Relaxed structures from a DFT study of the reaction Si-O + H2O → Si-OH + H-O of one molecule with one Si-O bond in amorphous Zn2SiO4

They can include metastable forms, forms that only their symmetry keeps from distorting, and reference structures, such as a clean host or a free molecule. Many lattices were held, and may come from another functional. Learned potentials proposed many of the starting structures, and made any amorphous part.

A cell of the film after the gas was taken out (64 O, 16 Si and 32 Zn atoms), relaxed in r2SCAN+rVV10:
112
Lattice="10.739 0.0169 0.0039 0.0152 11.0686 -0.0798 0.0043 -0.0804 10.8331" pbc="T T T"
O 0.919 0.735 0.034
Si 3.427 3.858 0.115
O 3.613 0.184 0.182
Si 3.009 6.93 0.185
Zn 6.175 8.222 0.189
O 10.237 8.956 0.209
O 3.669 5.456 0.404
O 8.211 7.13 0.421
O 6.512 1.453 0.65
O 9.58 2.925 0.611
Si 7.431 0.115 0.699
Zn 0.823 2.614 0.92
Zn 3.241 9.43 1.026
Zn 10.462 10.704 1.003
O 10.576 6.479 1.093
Si 9.574 7.777 1.103
O 6.501 9.932 1.107
Zn 4.595 1.278 1.431
O 3.768 3.106 1.541
O 6.642 4.204 1.562
O 2.531 7.587 1.603
O 8.699 0.233 1.743
O 5.796 7.108 1.683
Zn 7.465 5.927 1.877
Zn 8.271 3.165 2.037
O 0.969 4.277 2.119
Si 10.684 5.51 2.385
Zn 4.947 4.344 2.548
O 9.296 8.224 2.64
O 2.898 10.457 2.576
O 1.366 1.658 2.736
O 9.162 4.977 2.802
Zn 6.151 9.988 3.008
O 0.288 10.387 3.001
O 5.431 0.76 3.158
Si 5.354 7.105 3.234
Si 1.645 0.197 3.369
Zn 2.433 6.682 3.401
O 4.208 5.958 3.461
O 7.796 2.119 3.6
O 0.535 6.37 3.64
Zn 8.931 11 3.568
Zn 1.492 3.274 3.684
O 4.913 8.604 3.713
O 6.748 6.578 3.92
Zn 0.201 8.502 3.853
Si 6.231 1.872 4.045
O 5.339 3.219 4.095
Zn 3.48 9.696 4.347
Zn 8.251 8.02 4.374
O 7.498 9.814 4.357
O 2.062 8.302 4.684
O 2.234 0.182 4.91
Zn 9.401 4.987 4.857
O 10.631 3.483 5.09
O 2.348 4.071 5.2
O 9.538 0.68 5.353
Zn 8.796 2.421 5.433
O 8.866 6.638 5.549
O 10 9.131 5.479
O 6.418 1.291 5.553
Zn 4.17 3.553 5.572
Zn 6.966 5.835 5.748
O 7.956 4.018 6.02
Si 1.027 3.951 6.225
O 3.255 6.676 6.211
Zn 6.81 9.768 6.222
Si 2.355 8.025 6.287
Si 9.851 10.506 6.312
O 6.545 7.851 6.549
O 5.248 4.948 6.561
O 4.176 1.979 6.783
Zn 10.19 7.1 6.828
O 3.281 9.287 6.83
Zn 2.321 0.029 6.859
Si 5.608 1.229 6.99
O 0.491 5.266 6.974
O 0.381 10.863 7.247
O 1.382 2.786 7.28
Si 4.048 5.777 7.302
O 1.134 7.929 7.289
O 8.517 10.398 7.308
O 5.559 10.751 7.307
Zn 7.116 3.984 7.782
O 6.562 2.073 8.02
O 3.086 4.778 8.087
Si 6.36 7.312 8.053
Zn 0.461 1.472 8.312
O 7.231 5.962 8.264
O 4.75 6.926 8.27
Zn 3.219 2.775 8.354
Zn 7.998 0.92 8.572
O 2.447 0.9 8.703
O 9.63 7.682 8.653
Zn 3.73 8.793 8.722
O 9.527 2.138 8.864
Zn 1.244 5.088 8.931
Zn 8.525 9.184 9.012
O 6.665 8.432 9.175
Zn 0.669 8.231 9.325
Zn 8.782 6.124 9.498
O 10.152 4.705 9.553
O 7.766 3.843 9.719
O 2.09 9.582 9.669
O 4.524 3.213 9.879
Si 9.309 3.372 9.92
O 1.885 6.74 9.86
O 8.118 10.8 10.002
Si 2.27 0.093 10.111
O 1.961 3.441 10.344
O 4.112 8.058 10.556
Zn 6.268 3.15 10.676

A cell of the film after the reaction (2 H, 65 O, 16 Si and 32 Zn atoms), relaxed in r2SCAN+rVV10:
115
Lattice="11.0656 0.1353 -0.1049 0.1391 10.9908 -0.0523 -0.1065 -0.0518 11.2857" pbc="T T T"
O 0.905 1.824 -0.004
O 11.008 7.569 0.02
H 6.518 10.212 0.05
O 2.467 6.577 0.162
O 9.988 10.3 0.197
O 4.607 7.96 0.349
Zn 0.723 9.342 0.334
O 0.465 4.767 0.498
O 7.67 6.634 0.465
O 6.514 2.449 0.691
O 8.826 3.774 0.708
O 7.867 9.199 0.982
O 3.58 1.411 1.182
Zn 6.425 7.92 1.255
Zn 2.105 2.781 1.364
Si 9.103 10.091 1.584
Zn 7.811 5.12 1.724
Zn 3.421 8.265 1.935
O 1.686 9.138 2.001
O 8.45 0.552 2.135
O 3.084 4.388 2.31
Zn 10.853 4.793 2.25
Zn 6.982 1.804 2.437
O 4.717 10.33 2.508
Si 3.9 0.825 2.676
O 0.752 3.002 2.744
O 6.224 5.046 2.722
O 9.97 9.361 2.746
O 0.99 6.151 2.807
O 9.258 5.513 2.957
O 5.593 8.097 2.989
Zn 4.802 3.877 3.086
Zn 0.347 7.937 3.193
O 5.037 1.841 3.295
Si 2.446 5.565 3.275
Zn 1.133 10.494 3.314
O 3.386 6.898 3.375
O 2.651 0.624 3.678
Si 5.551 9.549 3.717
O 10.86 1.038 3.886
Zn 8.95 0.715 4.02
Zn 6.188 6.478 3.961
O 6.929 10.262 4.001
O 7.955 7.466 4.109
O 7.585 2.223 4.21
Si 0.405 2.387 4.222
Si 8.95 6.232 4.37
O 10.448 3.644 4.731
O 1.008 9.071 4.733
O 2.262 4.989 4.787
O 10.374 6.758 5.01
Zn 8.183 9.16 4.989
O 4.694 9.374 5.138
Zn 5.842 2.062 5.205
O 4.856 3.776 5.155
Zn 3.758 7.564 5.186
Zn 8.617 3.39 5.288
O 1.533 2.282 5.379
Zn 0.45 5.07 5.438
O 8.196 5.26 5.45
Zn 2.492 0.649 5.728
O 5.264 6.375 5.687
O 8.988 10.815 5.686
Zn 2.729 3.558 6.182
Si 5.092 4.894 6.332
Si 1.367 8.891 6.287
O 2.293 7.543 6.446
O 6.36 0.728 6.51
Si 7.968 0.697 6.81
Zn 9.976 7.395 6.829
O 8.229 8.279 6.817
Zn 5.301 10.213 6.839
O 3.687 1.831 6.865
O 8.566 2.229 6.889
O 2.192 10.167 6.859
O 6.262 4.347 7.314
O 1.059 4.735 7.27
O 0.114 8.678 7.344
O 3.788 4.844 7.358
Zn 7.863 5.366 7.439
O 9.73 5.777 7.85
Zn 2.511 6.246 7.892
O 8.42 11.01 8.193
Si 7.611 8.256 8.313
O 6.253 9.2 8.34
Zn 10.135 10.043 8.254
Si 3.655 1.363 8.42
Si 11.045 4.98 8.377
O 4.259 10.791 8.426
Zn 9.507 2.131 8.56
O 7.142 6.749 8.643
Zn 2.847 9.518 8.823
O 10.775 0.692 8.996
O 2.154 1.499 9.025
Zn 5.173 4.028 9.003
O 10.56 3.65 9.122
H 6.116 9.799 9.135
O 3.191 7.641 9.201
O 4.603 2.239 9.417
O 8.751 8.744 9.391
O 0.85 5.836 9.478
Si 1.052 0.791 9.99
O 6.969 4.031 9.965
O 4.628 5.636 10.177
Zn 8.332 10.908 10.232
O 8.497 1.869 10.267
Zn 6.581 5.916 10.285
O 1.719 10.256 10.287
Si 3.721 6.92 10.584
O 6.331 10.77 10.577
Si 7.607 2.992 11.026
Zn 4.999 1.311 11.109
Zn 10.422 3.225 11.071
Si 0.813 6.115 11.11
Zn 8.967 7.825 11.141

A cell of the film after the gas was taken out (64 O, 16 Si and 32 Zn atoms), relaxed in r2SCAN+rVV10:
112
Lattice="11.0656 0.1353 -0.1049 0.1391 10.9908 -0.0523 -0.1065 -0.0518 11.2857" pbc="T T T"
O 0.925 1.997 0.042
Si 0.916 6.065 0.055
O 10.038 10.004 0.055
O 2.483 6.418 0.326
O 11.045 7.46 0.407
O 4.455 8.103 0.361
O 7.537 9.833 0.445
O 7.735 6.902 0.482
O 8.733 3.611 0.649
Zn 0.799 9.559 0.589
O 6.375 2.328 0.699
O 0.513 4.646 0.743
Zn 6.402 8.312 1.01
O 3.428 1.569 1.35
Si 8.957 10.171 1.29
Zn 2.047 3.008 1.441
Zn 7.863 5.206 1.629
O 8.686 0.659 1.984
Zn 3.433 8.389 2.07
O 1.562 9.146 2.301
Zn 7.022 1.65 2.41
O 3.136 4.5 2.453
Zn 11.035 7.935 2.488
O 9.493 9.127 2.452
O 4.529 10.375 2.545
Zn 10.896 4.7 2.564
O 6.254 5.046 2.617
Si 3.855 0.936 2.787
O 5.617 8.213 2.816
O 0.977 6.174 2.924
O 0.917 3.02 3.006
O 9.272 5.579 2.956
Zn 4.864 3.881 3.131
O 5.13 1.838 3.292
Si 2.463 5.667 3.395
O 3.392 7.011 3.472
Si 5.549 9.622 3.643
O 6.935 10.386 3.725
Zn 1.292 10.497 3.665
Zn 6.069 6.534 3.776
O 2.69 0.803 3.868
Zn 9.098 0.787 3.896
O 10.982 1.094 4.094
O 7.742 2.269 4.115
O 7.825 7.435 4.102
Si 8.893 6.276 4.389
Si 0.57 2.417 4.483
Zn 8.134 9.186 4.779
O 10.62 3.742 4.91
O 2.239 5.097 4.908
O 10.272 6.921 5.042
O 4.849 9.389 5.129
Zn 6.035 2.051 5.154
O 4.9 3.674 5.205
Zn 8.747 3.378 5.321
Zn 3.811 7.671 5.298
O 8.226 5.226 5.437
O 1.601 9.965 5.518
O 9.088 10.711 5.474
Zn 0.43 5.35 5.565
O 5.243 6.321 5.578
O 1.645 2.274 5.725
Zn 2.582 0.566 5.962
Si 5.115 4.871 6.299
O 6.573 0.681 6.382
Zn 2.54 3.769 6.371
O 2.248 7.548 6.439
Si 8.178 0.594 6.673
O 8.129 8.3 6.726
O 8.795 2.112 6.807
Zn 9.999 7.708 6.861
Si 1.702 9.05 6.857
Zn 5.373 10.35 6.935
O 4.035 1.042 7.199
O 6.294 4.427 7.324
O 3.802 4.866 7.35
O 1.033 4.91 7.445
Zn 7.833 5.589 7.35
O 0.265 8.798 7.632
O 2.837 9.8 7.719
O 9.702 5.974 7.835
Zn 2.54 6.325 7.935
O 8.583 10.938 8.079
Si 7.505 8.347 8.23
Si 10.903 5.095 8.478
O 6.348 9.488 8.457
O 6.936 6.863 8.583
Zn 9.371 2.031 8.675
Zn 10.192 9.998 8.75
Si 3.73 1.274 8.784
O 2.129 1.448 9.02
Zn 5.208 4.209 9.013
O 10.33 3.728 9.126
O 10.757 0.745 9.228
O 8.784 8.609 9.266
O 3.111 7.522 9.373
O 4.408 2.574 9.485
Zn 3.281 9.506 9.572
O 0.614 5.839 9.732
O 4.329 0.112 9.807
Zn 7.446 10.729 9.782
Si 1.075 0.868 10.123
O 7.974 1.641 10.096
O 6.926 4.107 10.062
Zn 6.685 6.034 10.311
O 4.723 5.669 10.371
O 1.784 10.399 10.601
Si 3.692 6.844 10.737
Si 7.437 2.889 10.995
Zn 9.137 7.895 11.024
Zn 10.381 3.314 11.085
Zn 4.648 1.568 11.219

A cell of the film with the gas or its products, at a minimum along the reaction's path (2 H, 65 O, 16 Si and 32 Zn atoms), relaxed in r2SCAN+rVV10:
115
Lattice="10.7586 0.0829 0.1027 0.0851 10.853 0.1202 0.1073 0.1251 11.2043" pbc="T T T"
O 0.245 7.775 0.25
O 8.81 3.229 0.284
Zn 0.769 4.326 0.505
O 5.345 7.805 0.548
Zn 3.435 7.288 0.599
Zn 2.405 1.971 0.798
Zn 5.34 1.115 0.914
Zn 7.029 6.923 1.005
O 7.297 0.57 1.169
O 4.421 4.907 1.228
O 2.082 6.085 1.343
Si 8.342 10.092 1.26
O 1.891 0.249 1.551
Si 3.031 9.882 1.561
Si 9.116 3.38 1.85
O 4.56 10.367 1.847
O 2.132 3.593 1.877
O 7.574 8.821 1.97
O 10.162 4.613 2.086
Si 3.048 4.958 2.106
Zn 0.874 7.534 2.127
Zn 5.996 4.076 2.183
Zn 5.617 8.857 2.261
O 9.527 10.332 2.346
O 5.082 2.336 2.494
O 2.577 8.614 2.51
Zn 0.294 0.347 2.563
O 6.708 5.864 2.571
O 9.966 2.127 2.661
O 7.713 3.224 2.675
Zn 8.044 1.257 2.956
Zn 0.487 3.513 3.309
O 3.248 5.374 3.632
O 5.207 7.72 3.761
O 10.586 8.063 3.79
Zn 8.751 8.802 3.758
Si 5.063 1.617 3.932
H 2.624 2.047 3.9
O 3.703 0.744 4.007
Si 6.368 6.586 4.001
O 6.429 0.654 4.072
Zn 3.301 7.688 4.171
O 1.208 0.146 4.321
O 2.043 2.707 4.338
O 7.71 7.357 4.543
O 8.647 10.48 4.989
H 1.648 2.249 5.104
O 0.281 4.267 5.062
O 5.988 5.492 5.123
O 5.145 2.607 5.19
Zn 2.087 5.048 5.21
O 1.782 7.008 5.17
Si 0.35 7.757 5.238
Si 2.761 10.785 5.152
O 3.357 9.315 5.342
Si 7.154 0.143 5.523
Zn 10.365 0.194 5.583
O 8.545 4.112 5.793
Zn 6.75 3.441 5.925
Zn 8.356 6.099 5.886
O 0.341 9.17 6.076
O 10.099 6.904 6.192
O 10.147 2.007 6.281
Si 10.05 3.651 6.251
O 2.784 0.749 6.437
O 6.27 10.006 6.446
O 7.347 1.428 6.515
O 3.151 4.259 6.588
Zn 4.662 5.506 6.554
Zn 3.804 2.467 6.655
Zn 4.604 9.03 6.808
O 4.009 7.22 7.264
O 5.858 4.28 7.523
O 10.482 4.261 7.716
Zn 8.867 1.51 7.807
O 7.901 6.014 7.796
Zn 10.714 6.173 7.863
Zn 5.87 0.381 8.017
Zn 10.839 9.096 8.079
Zn 2.224 4.107 8.339
O 1.83 5.989 8.28
O 9.291 10.253 8.288
Zn 2.839 0.282 8.421
O 4.654 1.876 8.358
O 1.793 2.251 8.473
Si 7.017 4.812 8.505
Si 2.865 7.214 8.457
O 1.954 8.575 8.576
O 4.492 9.949 8.591
O 7.954 3.541 8.858
O 10.033 7.59 9.116
O 7.309 0.681 9.342
O 9.94 1.951 9.346
Zn 7.769 7.221 9.285
O 7.083 8.969 9.39
Si 8.224 10.126 9.505
Si 0.75 1.69 9.58
Zn 9.713 3.959 9.631
O 1.26 10.96 9.689
O 3.642 3.904 9.784
O 6.472 5.631 9.817
O 3.754 7.027 9.834
Si 4.498 2.52 9.857
Zn 5.054 8.849 10.056
O 10.749 5.482 10.426
Zn 1.38 9.213 10.418
Zn 7.694 2.279 10.466
Zn 4.718 5.344 10.458
Si 10.165 6.998 10.65
O 3.799 1.37 10.797
O 5.845 2.773 10.76
O 0.946 2.559 10.961
O 8.981 9.965 10.955
O 8.633 6.9 11.121
O 3.11 9.32 11.278

A cell of the film after the reaction (2 H, 65 O, 16 Si and 32 Zn atoms), relaxed in r2SCAN+rVV10:
115
Lattice="10.7586 0.0829 0.1027 0.0851 10.853 0.1202 0.1073 0.1251 11.2043" pbc="T T T"
O 8.794 3.296 0.296
O 0.163 7.655 0.347
Zn 0.698 4.259 0.486
O 5.337 7.801 0.528
Zn 3.435 7.335 0.563
Zn 2.403 1.973 0.711
Zn 5.366 1.118 0.865
Zn 7.034 6.941 1.032
O 7.334 0.603 1.093
O 4.445 4.862 1.164
Si 8.329 10.089 1.238
O 1.862 0.31 1.513
O 2.207 6.156 1.478
Si 2.974 9.93 1.525
O 2.114 3.598 1.688
O 4.531 10.387 1.669
Si 9.122 3.458 1.868
O 7.512 8.842 1.923
O 10.241 4.599 2.148
Si 3.087 4.88 2.07
Zn 0.926 7.448 2.22
Zn 5.556 8.886 2.228
Zn 5.96 4.134 2.258
O 9.495 10.298 2.343
O 5.126 2.312 2.424
Zn 0.243 0.354 2.512
O 2.575 8.707 2.52
O 9.902 2.123 2.609
O 6.573 5.976 2.608
O 7.709 3.344 2.686
Zn 8.032 1.349 2.871
Zn 0.665 3.211 3.317
O 3.331 4.877 3.634
O 5.121 7.873 3.82
O 10.549 8.034 3.766
Zn 8.75 8.828 3.756
Si 5.134 1.599 3.867
O 6.557 0.704 4.012
O 2.185 2.155 4.025
H 2.893 2.826 4.037
Si 6.283 6.719 4.039
O 3.983 0.519 4.063
O 1.012 0.102 4.252
Zn 3.25 8.265 4.348
O 7.676 7.423 4.545
Si 2.513 0.474 4.849
O 0.446 4.077 5.022
O 1.847 7.054 4.991
O 5.229 2.679 5.055
Zn 2.114 5.102 5.143
O 8.611 10.354 5.09
O 5.954 5.615 5.154
Si 0.359 7.704 5.188
Si 7.132 0.134 5.506
O 2.969 9.737 5.547
O 8.64 4.097 5.7
Zn 10.387 10.968 5.722
Zn 6.844 3.448 5.831
Zn 8.376 6.079 5.784
O 10.202 6.709 6.079
O 0.239 9.054 6.088
Si 10.13 3.587 6.201
O 10.12 1.947 6.309
O 2.713 1.196 6.355
O 6.129 10.089 6.395
O 7.339 1.431 6.485
Zn 4.059 2.686 6.623
O 3.17 4.375 6.579
Zn 4.651 5.658 6.567
Zn 4.32 9.311 6.806
H 2.048 1.517 7.065
O 3.925 7.371 7.246
O 5.874 4.287 7.397
O 10.506 4.231 7.679
O 7.969 5.953 7.723
Zn 8.825 1.521 7.784
Zn 10.696 6.154 7.844
Zn 5.887 0.375 7.988
Zn 10.89 9.09 8.083
Zn 2.152 4.086 8.249
O 4.768 1.915 8.264
O 1.653 2.215 8.346
O 1.811 6.015 8.29
O 9.351 10.251 8.291
Si 7.006 4.801 8.418
Si 2.834 7.247 8.48
O 1.927 8.601 8.715
O 4.59 9.893 8.699
O 7.907 3.527 8.85
O 10.038 7.562 9.148
Zn 7.866 7.156 9.207
O 7.315 0.633 9.343
O 7.187 8.902 9.319
O 9.859 1.916 9.364
Si 0.687 1.664 9.522
Si 8.271 10.107 9.484
Zn 3.1 10.678 9.531
Zn 9.684 3.936 9.585
Si 4.498 2.501 9.745
O 3.627 3.87 9.683
O 6.405 5.666 9.672
O 3.776 7.009 9.819
O 1.175 10.937 9.792
Zn 5.292 8.587 9.918
Zn 4.704 5.292 10.426
O 10.742 5.43 10.399
Zn 7.705 2.268 10.481
Zn 1.064 9.186 10.545
O 3.712 1.321 10.603
O 5.799 2.694 10.723
Si 10.127 6.916 10.674
O 0.944 2.556 10.861
O 9.012 9.927 10.947
O 8.583 6.789 11.097
O 2.921 9.348 11.25

A cell of the film with the gas or its products, at a minimum along the reaction's path (2 H, 65 O, 16 Si and 32 Zn atoms), relaxed in r2SCAN+rVV10:
115
Lattice="10.7586 0.0829 0.1027 0.0851 10.853 0.1202 0.1073 0.1251 11.2043" pbc="T T T"
O 0.312 7.717 0.211
O 8.829 3.096 0.353
Zn 0.883 4.283 0.497
Zn 3.318 7.113 0.618
O 5.259 7.633 0.561
Zn 5.267 1.034 0.968
Zn 2.345 1.766 1
Zn 7.028 6.87 0.983
O 7.182 0.504 1.172
Si 8.203 10.014 1.249
O 4.429 4.777 1.304
O 2.036 5.76 1.345
Si 2.984 9.712 1.574
O 1.836 10.841 1.71
Si 9.224 3.103 1.905
O 7.442 8.726 1.882
O 4.453 10.28 1.963
O 10.359 4.247 2.149
O 2.291 3.296 2.236
Zn 6.113 3.997 2.154
Si 3.078 4.767 2.221
Zn 0.738 7.453 2.191
Zn 5.529 8.744 2.217
H 9.958 5.52 2.414
O 2.568 8.348 2.425
O 9.319 10.259 2.407
O 5.193 2.314 2.467
O 6.721 5.803 2.58
O 9.813 6.54 2.553
O 10.036 1.85 2.689
O 7.826 3.092 2.762
Zn 0.31 10.776 2.864
Zn 7.984 1.11 3.034
H 9.184 6.666 3.293
Zn 0.711 2.942 3.394
O 3.269 5.36 3.693
O 5.25 7.702 3.828
Si 5.029 1.716 3.942
O 10.753 8.621 3.929
Zn 8.762 8.925 3.869
O 3.597 1.007 3.999
Si 6.427 6.58 3.99
O 6.319 0.645 4.153
Zn 3.327 7.745 4.209
O 1.146 0.466 4.415
O 7.856 7.318 4.405
Si 2.651 0.167 5.032
O 5.195 2.766 5.145
O 0.572 3.838 5.054
O 8.589 10.566 5.067
Zn 2.076 5.103 5.234
O 6.154 5.569 5.217
O 1.776 7.072 5.167
O 3.288 9.494 5.229
Si 0.425 7.966 5.31
Si 7.066 0.185 5.598
Zn 10.349 0.244 5.73
O 8.702 4.154 5.703
Zn 6.868 3.48 5.883
Zn 8.376 6.115 5.918
O 10.117 7.028 6.108
Si 10.147 3.576 6.251
O 0.457 9.303 6.255
O 2.902 0.834 6.49
O 10.013 1.968 6.451
O 6.234 9.997 6.517
O 7.235 1.477 6.579
O 3.188 4.307 6.59
Zn 4.714 5.535 6.563
Zn 3.913 2.542 6.669
Zn 4.463 9.133 6.783
O 3.985 7.261 7.231
O 5.906 4.259 7.499
O 10.538 4.299 7.668
O 7.943 5.987 7.816
Zn 10.702 6.216 7.79
Zn 8.743 1.582 7.936
Zn 5.806 0.368 8.095
O 1.809 5.989 8.24
Zn 10.845 9.171 8.225
Zn 2.222 4.109 8.329
O 9.243 10.25 8.326
Zn 2.845 0.361 8.448
O 4.607 1.886 8.448
Si 2.856 7.199 8.447
O 1.789 2.264 8.547
Si 7.031 4.791 8.517
O 1.966 8.562 8.603
O 4.439 9.94 8.627
O 7.971 3.521 8.894
O 10.05 7.561 9.101
Zn 7.761 7.228 9.279
O 7.282 0.686 9.38
O 9.965 1.971 9.418
O 7.032 8.961 9.438
Si 8.179 10.114 9.535
Si 0.764 1.688 9.66
Zn 9.724 3.947 9.659
O 1.262 10.954 9.734
O 3.593 3.918 9.848
O 6.465 5.616 9.808
O 3.735 6.956 9.821
Si 4.446 2.534 9.948
Zn 4.967 8.753 10.069
Zn 1.416 9.197 10.434
Zn 4.749 5.3 10.547
O 10.721 5.428 10.469
Zn 7.636 2.26 10.554
Si 10.176 6.967 10.64
O 5.815 2.814 10.8
O 3.781 1.37 10.914
O 8.95 9.954 10.979
O 1.01 2.522 11.067
O 8.628 6.894 11.075
O 3.153 9.23 11.267

A cell of the film with the gas or its products, at a minimum along the reaction's path (2 H, 65 O, 16 Si and 32 Zn atoms), relaxed in r2SCAN+rVV10:
115
Lattice="10.7586 0.0829 0.1027 0.0851 10.853 0.1202 0.1073 0.1251 11.2043" pbc="T T T"
O 0.343 7.764 0.13
O 8.802 3.2 0.375
Zn 0.879 4.427 0.538
Zn 3.401 7.295 0.532
O 5.343 7.765 0.454
Zn 2.381 1.952 0.818
Zn 5.299 1.233 0.928
Zn 7.046 6.897 0.983
O 7.306 0.646 1.162
O 4.51 4.867 1.191
Si 8.347 10.159 1.178
O 2.138 5.974 1.321
O 1.81 0.213 1.47
Si 3.006 9.896 1.489
O 7.542 8.868 1.792
O 4.507 10.445 1.8
Si 9.227 3.362 1.924
O 2.25 3.503 2.036
Zn 0.883 7.48 2.019
O 10.294 4.58 2.083
Si 3.17 4.893 2.103
Zn 5.613 8.945 2.07
Zn 6.075 4.125 2.317
O 9.512 10.301 2.304
O 2.55 8.589 2.394
O 5.069 2.43 2.515
Zn 0.278 0.285 2.588
O 6.677 5.952 2.644
O 10.071 2.099 2.658
O 7.827 3.246 2.793
Zn 8.017 1.253 3.046
Zn 0.732 3.329 3.333
O 3.454 5.354 3.598
O 5.129 7.909 3.603
O 10.527 7.969 3.621
Zn 8.747 8.866 3.626
O 3.487 0.841 3.943
Si 4.846 1.7 3.941
Si 6.282 6.83 3.988
O 6.231 0.76 4.112
Zn 3.246 7.782 4.118
O 1.042 0.099 4.362
O 7.653 7.577 4.499
H 8.288 3.856 4.841
O 10.229 4.166 4.821
O 8.528 10.674 4.838
O 1.714 6.862 4.965
H 10.12 5.133 5.061
Si 0.241 7.55 5.056
Si 2.631 10.852 5.116
O 4.808 2.668 5.219
O 1.575 3.058 5.22
Zn 2.401 4.995 5.168
O 5.88 5.949 5.264
O 3.241 9.363 5.268
Si 7.026 0.196 5.48
O 7.905 4.164 5.675
O 10.018 6.519 5.846
Zn 10.32 10.883 5.775
Zn 8.005 6.121 5.862
Si 0.12 3.206 6.013
O 10.848 8.974 6.077
Zn 6.324 3.273 6.182
O 10.117 1.867 6.302
O 6.268 9.957 6.391
O 2.694 0.637 6.483
O 7.203 1.433 6.549
Zn 3.283 2.503 6.597
Zn 4.71 5.688 6.738
Zn 4.538 9.156 6.722
O 3.262 4.442 6.753
O 3.915 7.383 7.246
O 10.806 4.192 7.447
O 5.875 4.428 7.693
Zn 10.53 6.078 7.71
Zn 8.784 1.893 7.779
O 8.052 6.047 7.835
Zn 5.877 0.474 8.018
Zn 10.87 9.042 8.01
O 1.683 6.172 8.228
O 9.404 10.274 8.204
O 4.607 1.938 8.309
Zn 2.899 0.256 8.446
O 1.864 2.399 8.397
Zn 2.223 4.324 8.422
Si 2.788 7.326 8.437
Si 7.126 4.892 8.577
O 1.947 8.737 8.563
O 4.571 9.987 8.576
O 8.061 3.604 8.883
O 10.026 7.546 9.027
O 7.435 0.802 9.235
O 10.032 2.058 9.304
Zn 7.836 7.343 9.285
O 7.17 9.088 9.369
Si 8.334 10.235 9.411
Si 0.846 1.827 9.52
O 1.284 0.263 9.605
Si 4.483 2.584 9.806
O 3.654 3.994 9.804
O 3.698 7.026 9.783
Zn 9.745 3.939 9.853
O 6.598 5.727 9.888
Zn 5.096 8.859 10.004
Zn 4.803 5.392 10.441
O 10.774 5.475 10.399
Zn 1.347 9.358 10.406
Zn 7.689 2.254 10.556
Si 10.209 7.002 10.575
O 5.86 2.813 10.684
O 3.798 1.452 10.79
O 1.038 2.721 10.9
O 9.068 10.121 10.889
O 8.707 6.97 11.135
O 3.13 9.343 11.204

A cell of the film after the reaction (2 H, 65 O, 16 Si and 32 Zn atoms), relaxed in r2SCAN+rVV10:
115
Lattice="10.7586 0.0829 0.1027 0.0851 10.853 0.1202 0.1073 0.1251 11.2043" pbc="T T T"
O 0.322 7.735 0.151
O 8.8 3.35 0.283
O 5.343 7.706 0.452
Zn 0.853 4.395 0.601
Zn 3.391 7.275 0.593
Zn 5.361 1.214 0.89
Zn 2.464 1.993 0.894
O 7.379 0.634 1.143
Zn 7.086 6.926 1.054
O 4.437 4.858 1.176
Si 8.388 10.121 1.177
O 2.107 5.979 1.394
O 1.849 0.241 1.478
Si 3.018 9.908 1.486
Si 9.176 3.396 1.838
O 7.541 8.864 1.798
O 4.529 10.455 1.767
Zn 0.875 7.499 2.039
Zn 5.614 8.946 2.022
O 2.198 3.507 2.121
Zn 5.998 4.182 2.205
O 10.281 4.548 2.183
Si 3.133 4.885 2.159
O 9.611 10.187 2.239
O 2.554 8.613 2.406
Zn 0.275 0.334 2.531
O 9.889 2.031 2.517
O 5.112 2.415 2.471
O 7.749 3.363 2.665
O 6.622 5.994 2.708
Zn 7.987 1.346 2.963
Zn 0.569 3.352 3.44
O 3.517 5.32 3.635
O 5.113 8.005 3.603
Zn 8.812 8.897 3.634
O 10.548 7.934 3.655
O 3.602 0.849 3.949
Si 4.946 1.721 3.916
Si 6.251 6.928 4.027
O 6.364 0.806 4.086
Zn 3.25 7.855 4.145
H 7.663 4.356 4.162
O 1.117 0.182 4.303
O 7.644 7.674 4.486
O 8.617 10.604 4.876
O 9.932 3.413 4.984
O 1.775 6.869 4.977
H 8.989 3.866 5.09
O 7.804 4.432 5.131
Si 0.283 7.511 5.08
Si 2.687 10.925 5.108
O 4.965 2.706 5.182
O 1.539 3.188 5.234
Zn 2.412 5.011 5.2
O 3.241 9.419 5.317
O 5.848 6.164 5.362
Si 7.152 0.265 5.483
Zn 10.431 10.825 5.726
Zn 8.102 6.29 5.832
O 10.076 6.5 5.885
O 0.166 8.874 5.98
Zn 6.561 3.285 6.088
Si 0.163 2.997 6.152
O 7.483 1.552 6.445
O 2.772 0.755 6.456
O 6.253 10.176 6.455
Zn 3.522 2.542 6.601
O 10.533 1.554 6.683
O 3.292 4.426 6.784
Zn 4.719 5.684 6.776
Zn 4.532 9.177 6.756
O 3.917 7.39 7.292
O 10.742 4.085 7.524
O 5.955 4.362 7.558
Zn 10.553 6.012 7.691
O 8.098 5.983 7.778
Zn 8.95 1.54 7.863
Zn 5.837 0.436 8.045
Zn 10.819 8.99 8.012
O 1.69 6.112 8.213
O 9.318 10.194 8.219
O 4.649 1.948 8.313
Zn 2.841 0.327 8.423
Zn 2.24 4.266 8.444
O 1.857 2.361 8.53
Si 7.156 4.83 8.505
Si 2.759 7.299 8.45
O 1.89 8.688 8.577
O 4.491 9.991 8.594
O 8.092 3.552 8.814
O 10.004 7.487 9.043
O 7.384 0.716 9.245
Zn 7.828 7.247 9.296
O 7.093 8.98 9.357
Si 8.247 10.126 9.428
O 10.006 1.982 9.469
O 1.275 0.214 9.664
Si 0.838 1.779 9.656
Zn 9.805 3.952 9.683
Si 4.526 2.592 9.817
O 3.718 4.005 9.779
O 6.577 5.675 9.784
O 3.647 7.019 9.819
Zn 5.019 8.819 10.002
Zn 4.804 5.439 10.44
O 10.814 5.444 10.427
Zn 1.351 9.303 10.419
Zn 7.768 2.279 10.473
Si 10.207 6.957 10.592
O 5.918 2.792 10.675
O 3.82 1.483 10.803
O 9.026 10.016 10.869
O 1.043 2.676 11.023
O 8.698 6.889 11.15
O 3.139 9.32 11.217
